Relaxed structures: Fm-3m La(111) on P6222 NbSi2(10-10)

8 cells of La(111) on 3 of NbSi2(10-10), with [1-21] along [0001]; the film is strained by +2.2% and −3.4% in the plane and +1.0% along its normal. The learned potential PET-MAD placed the film on the substrate, for up to three pairs of terminations. DFT then relaxed up to 6 Å on each side of the interface, with the rest of the substrate held and the rest of the film rigid, and the same atoms of each slab alone.

The interface (La32Nb27Si54), relaxed in r2SCAN+rVV10:
113
Lattice="0 6.5756 0 -14.3537 0 0 0 0 35.84" pbc="T T F"
Si -13.316 0.24 6.914
Si -8.531 0.24 6.914
Si -3.747 0.24 6.914
Si -10.607 4.141 6.919
Si -5.822 4.141 6.919
Si -1.038 4.141 6.919
Si -11.958 2.189 7.319
Si -7.174 2.189 7.319
Si -2.389 2.189 7.319
Nb -13.112 4.4 8.035
Nb -8.328 4.4 8.035
Nb -3.543 4.4 8.035
Nb -10.805 6.554 8.036
Nb -6.021 6.554 8.036
Nb -1.236 6.554 8.036
Si -14.35 2.189 8.637
Si -9.565 2.189 8.637
Si -4.781 2.189 8.637
Si -10.697 4.407 9.475
Si -5.913 4.407 9.475
Si -1.128 4.407 9.475
Si -13.225 6.552 9.47
Si -8.44 6.552 9.47
Si -3.656 6.552 9.47
Nb -11.96 2.191 10.095
Nb -7.176 2.191 10.095
Nb -2.391 2.191 10.095
Si -10.712 0.017 10.741
Si -5.927 0.017 10.741
Si -1.143 0.017 10.741
Si -13.211 4.366 10.738
Si -8.426 4.366 10.738
Si -3.642 4.366 10.738
Si -9.568 2.192 11.358
Si -4.784 2.192 11.358
Si 0.001 2.192 11.358
Nb -13.158 0 12.141
Nb -8.373 0 12.141
Nb -3.588 0 12.141
Nb -10.765 4.384 12.141
Nb -5.981 4.384 12.141
Nb -1.196 4.384 12.141
Si -11.959 2.192 12.879
Si -7.178 2.191 12.913
Si -2.401 2.196 12.881
Si -1.252 0.002 13.532
Si -10.806 0.003 13.555
Si -13.102 4.392 13.552
Si -8.315 4.402 13.612
Si -3.542 4.391 13.572
Si -6.042 6.567 13.598
Nb -9.565 2.196 14.223
Nb -4.784 2.188 14.233
Nb -0.001 2.197 14.201
Si -13.059 0.028 14.862
Si -3.525 0.006 14.921
Si -10.81 4.387 14.876
Si -6.057 4.37 14.908
Si -1.268 4.375 14.862
Si -8.307 0.017 14.96
Si -11.954 2.222 15.474
Si -7.183 2.187 15.548
Si -2.387 2.185 15.46
Nb -10.767 0.042 16.211
Nb -1.101 0.021 16.189
Nb -13.186 4.381 16.243
Nb -3.606 4.361 16.285
Nb -5.986 6.553 16.315
Nb -8.34 4.404 16.376
Si -14.326 2.179 17.121
Si -4.781 2.17 17.155
Si -9.589 2.256 17.152
Si -10.923 4.454 17.614
Si -1.294 4.455 17.65
Si -12.976 6.497 17.687
Si -5.945 4.297 17.817
Si -2.978 6.285 17.871
Nb -2.34 2.165 18.126
Nb -11.992 2.206 18.184
Nb -7.203 2.064 18.252
Si -7.568 6.031 18.439
La -10.379 0.31 19.569
La -13.63 3.988 19.801
La -4.871 0.408 19.876
La -0.611 0.497 19.905
La -3.376 3.835 19.904
La -9.469 3.638 20.079
La -6.423 3.936 20.931
La -7.739 0.549 21.248
La -12.589 1.931 22.889
La -2.091 2.081 23.246
La -0.344 5.309 23.193
La -11.106 5.296 23.364
La -3.938 5.442 23.374
La -9.421 2.119 23.633
La -5.531 2.098 23.619
La -7.612 5.208 23.743
La -11.068 0.771 26.438
La -7.48 0.771 26.438
La -3.891 0.771 26.438
La -0.303 0.771 26.438
La -12.862 4.058 26.438
La -9.274 4.058 26.438
La -5.685 4.058 26.438
La -2.097 4.058 26.438
La -11.074 2.928 29.243
La -7.486 2.928 29.243
La -3.897 2.928 29.243
La -0.309 2.928 29.243
La -12.868 6.215 29.243
La -9.28 6.215 29.243
La -5.691 6.215 29.243
La -2.103 6.215 29.243

The strained slab of Fm-3m La(111) alone (La32), relaxed in r2SCAN+rVV10:
32
Lattice="0 6.5756 0 -14.3537 0 0 0 0 22.4" pbc="T T F"
La -10.808 2.981 6.68
La -7.304 2.99 6.731
La -3.633 2.993 6.691
La -0.123 2.991 6.702
La -12.664 6.276 6.662
La -5.482 6.274 6.651
La -1.875 6.246 6.779
La -9.048 6.253 6.764
La -12.649 1.505 9.473
La -9.089 1.515 9.534
La -5.449 1.488 9.48
La -1.89 1.536 9.528
La -10.931 4.789 9.506
La -7.207 4.808 9.529
La -3.782 4.788 9.52
La -0.029 4.784 9.529
La -12.837 0.268 12.787
La -9.248 0.268 12.787
La -5.66 0.268 12.787
La -2.071 0.268 12.787
La -11.042 3.555 12.787
La -7.454 3.555 12.787
La -3.866 3.555 12.787
La -0.277 3.555 12.787
La -12.843 2.425 15.592
La -9.254 2.425 15.592
La -5.666 2.425 15.592
La -2.077 2.425 15.592
La -11.048 5.712 15.592
La -7.46 5.712 15.592
La -3.872 5.712 15.592
La -0.283 5.712 15.592

The interface (La32Nb27Si54), relaxed in r2SCAN+rVV10:
113
Lattice="0 6.5756 0 -14.3537 0 0 0 0 35.84" pbc="T T F"
Nb -9.573 2.188 6.834
Nb -4.788 2.188 6.834
Nb -0.004 2.188 6.834
Si -10.703 4.39 7.239
Si -5.918 4.39 7.239
Si -1.134 4.39 7.239
Si -13.223 6.562 7.229
Si -8.439 6.562 7.229
Si -3.654 6.562 7.229
Si -11.964 2.19 7.87
Si -7.18 2.19 7.87
Si -2.395 2.19 7.87
Nb -10.749 0.016 8.66
Nb -5.964 0.016 8.66
Nb -1.18 0.016 8.66
Nb -13.173 4.37 8.657
Nb -8.388 4.37 8.657
Nb -3.604 4.37 8.657
Si -14.35 2.193 9.455
Si -9.566 2.193 9.455
Si -4.781 2.193 9.455
Si -13.197 0.003 10.031
Si -8.412 0.003 10.031
Si -3.627 0.003 10.031
Si -10.726 4.379 10.03
Si -5.942 4.379 10.03
Si -1.157 4.379 10.03
Nb -11.963 2.191 10.739
Nb -7.178 2.191 10.739
Nb -2.394 2.191 10.739
Si -13.22 4.39 11.356
Si -8.435 4.39 11.356
Si -3.65 4.39 11.356
Si -10.702 6.57 11.36
Si -5.918 6.57 11.36
Si -1.133 6.57 11.36
Si -9.569 2.192 12.023
Si -4.785 2.192 12.023
Si 0 2.192 12.023
Nb -13.158 0 12.779
Nb -8.373 0 12.779
Nb -3.588 0 12.779
Nb -10.765 4.384 12.779
Nb -5.981 4.384 12.779
Nb -1.196 4.384 12.779
Si -11.963 2.193 13.529
Si -7.172 2.188 13.525
Si -2.399 2.195 13.524
Si -13.097 4.394 14.215
Si -8.317 4.385 14.22
Si -3.537 4.392 14.218
Si -10.823 6.568 14.218
Si -6.037 6.563 14.22
Si -1.253 6.572 14.212
Nb -14.351 2.196 14.795
Nb -9.572 2.191 14.784
Nb -4.788 2.188 14.82
Si -13.084 0.022 15.534
Si -8.306 0.015 15.521
Si -3.522 0.013 15.542
Si -10.838 4.366 15.535
Si -6.055 4.361 15.538
Si -1.265 4.371 15.522
Si -11.965 2.191 16.15
Si -7.183 2.188 16.172
Si -2.39 2.191 16.152
Nb -8.4 4.408 16.93
Nb -3.594 4.388 16.949
Nb -1.177 6.567 16.911
Nb -13.145 4.427 16.954
Nb -10.756 6.53 16.966
Nb -5.976 6.546 16.957
Si -14.343 2.181 17.425
Si -9.649 2.226 17.402
Si -4.753 2.171 17.46
Si -8.341 0.276 18.127
Si -1.202 4.216 18.143
Si -3.476 0.023 18.31
Si -13.103 0.198 18.305
Si -6.062 4.297 18.272
Si -10.831 4.167 18.357
La -2.746 2.408 19.836
La -6.493 1.874 19.918
La -13.437 2.694 20.154
La -10.013 1.867 20.301
La -8.213 5.139 20.378
La -1.053 5.92 20.391
La -4.676 5.335 20.762
La -11.868 5.63 20.753
La -8.237 0.846 23.383
La -1.044 0.945 23.45
La -4.72 1.033 23.408
La -6.589 3.99 23.408
La -2.842 4.059 23.474
La -13.767 4.191 23.541
La -11.918 0.996 23.556
La -10.083 4.068 23.59
La -11.798 2.853 26.533
La -8.209 2.853 26.533
La -4.621 2.853 26.533
La -1.033 2.853 26.533
La -13.592 6.14 26.533
La -10.004 6.14 26.533
La -6.415 6.14 26.533
La -2.827 6.14 26.533
La -13.598 1.722 29.338
La -10.01 1.722 29.338
La -6.421 1.722 29.338
La -2.833 1.722 29.338
La -11.804 5.01 29.338
La -8.216 5.01 29.338
La -4.627 5.01 29.338
La -1.039 5.01 29.338

The interface (La32Nb27Si54), relaxed in r2SCAN+rVV10:
113
Lattice="0 6.5756 0 -14.3537 0 0 0 0 35.84" pbc="T T F"
Si -11.956 2.194 6.664
Si -7.171 2.194 6.664
Si -2.387 2.194 6.664
Nb -13.094 4.39 7.341
Nb -8.309 4.39 7.341
Nb -3.525 4.39 7.341
Nb -10.829 6.571 7.339
Nb -6.044 6.571 7.339
Nb -1.26 6.571 7.339
Si -14.352 2.194 8.01
Si -9.568 2.194 8.01
Si -4.783 2.194 8.01
Si -13.222 0.041 8.583
Si -8.438 0.041 8.583
Si -3.653 0.041 8.583
Si -10.705 4.344 8.586
Si -5.92 4.344 8.586
Si -1.136 4.344 8.586
Nb -11.964 2.193 9.393
Nb -7.18 2.193 9.393
Nb -2.395 2.193 9.393
Si -13.214 4.407 9.975
Si -8.43 4.407 9.975
Si -3.645 4.407 9.975
Si -10.707 6.554 9.975
Si -5.922 6.554 9.975
Si -1.138 6.554 9.975
Si -9.572 2.191 10.626
Si -4.787 2.191 10.626
Si -0.003 2.191 10.626
Nb -13.158 0 11.416
Nb -8.374 0 11.416
Nb -3.589 0 11.416
Nb -10.764 4.386 11.416
Nb -5.98 4.386 11.416
Nb -1.195 4.386 11.416
Si -11.961 2.192 12.153
Si -7.177 2.192 12.153
Si -2.392 2.192 12.153
Si -10.822 0 12.811
Si -6.037 0 12.811
Si -1.253 0 12.811
Si -13.101 4.384 12.811
Si -8.316 4.384 12.811
Si -3.532 4.384 12.811
Nb -9.571 2.192 13.466
Nb -4.781 2.191 13.477
Nb -0.001 2.192 13.484
Si -3.531 0.002 14.122
Si -10.829 4.408 14.146
Si -6.03 4.379 14.11
Si -1.252 4.388 14.13
Si -8.32 6.574 14.121
Si -13.103 6.559 14.166
Si -11.977 2.191 14.778
Si -7.16 2.177 14.774
Si -2.408 2.193 14.791
Nb -8.336 4.378 15.518
Nb -3.611 4.394 15.534
Nb -5.972 6.561 15.524
Nb -1.219 0 15.56
Nb -10.786 6.572 15.637
Nb -13.133 4.398 15.669
Si -9.57 2.255 16.154
Si -14.351 2.154 16.315
Si -4.794 2.213 16.399
Si -10.605 4.286 16.895
Si -1.231 4.394 16.891
Si -13.281 0.088 17.007
Si -3.734 0.096 16.959
Si -5.938 4.31 16.954
Si -8.229 6.432 16.967
Nb -11.952 2.211 17.515
Nb -7.239 2.15 17.556
Nb -2.364 2.225 17.576
Si -9.743 1.124 18.232
Si -3.653 4.522 18.204
Si -5.906 6.424 18.211
Si -1.643 6.358 18.226
Si -8.379 4.439 18.263
Si -13.944 3.507 18.436
La -11.62 5.671 19.215
La -5.821 3.747 20.06
La -3.869 0.526 20.163
La -0.005 0.958 20.201
La -7.941 0.069 20.33
La -1.718 4.145 20.41
La -9.489 2.926 20.515
La -12.644 3.177 21.212
La -5.791 5.284 23.437
La -9.49 5.216 23.494
La -13.143 5.455 23.541
La -11.192 1.795 23.625
La -4.057 2.023 23.648
La -2.331 5.392 23.64
La -7.577 2.032 23.676
La -0.572 2.045 23.713
La -13.092 0.797 26.621
La -9.504 0.797 26.621
La -5.916 0.797 26.621
La -2.327 0.797 26.621
La -11.298 4.085 26.621
La -7.71 4.085 26.621
La -4.121 4.085 26.621
La -0.533 4.085 26.621
La -13.098 2.955 29.426
La -9.51 2.955 29.426
La -5.922 2.955 29.426
La -2.333 2.955 29.426
La -11.304 6.242 29.426
La -7.716 6.242 29.426
La -4.128 6.242 29.426
La -0.539 6.242 29.426
